Relaxed crystal structures

Co2SnO4 (Imma), relaxed in r2SCAN:
{"group": "Imma", "cell": {"a": 5.959, "b": 6.225, "c": 8.695}, "sites": [["Sn", "4a", 0, 0, 0], ["Co", "4d", 0.25, 0.25, 0.75], ["Co", "4e", 0, 0.25, 0.36], ["O", "8h", 0, 0.983, 0.2351], ["O", "8i", 0.2342, 0.25, 0.9976]]}

CuSnO3 (Cc), relaxed in r2SCAN:
{"group": "Cc", "cell": {"a": 9.16, "b": 5.201, "c": 5.738, "beta": 125.17}, "sites": [["Cu", "4a", 0.714, 0.252, 0.142], ["Sn", "4a", 0.0095, 0.248, 0.0282], ["O", "4a", 0.961, 0.5962, 0.8277], ["O", "4a", 0.7634, 0.0893, 0.8051], ["O", "4a", 0.1117, 0.035, 0.8522]]}

SnGe2O6 (P42/mnm), relaxed in PBEsol:
{"group": "P4_2/mnm", "cell": {"a": 4.548, "c": 8.968}, "sites": [["Sn", "2a", 0, 0, 0], ["Ge", "4e", 0, 0, 0.333], ["O", "4f", 0.3182, 0.3182, 0], ["O", "8j", 0.2994, 0.2994, 0.3232]]}
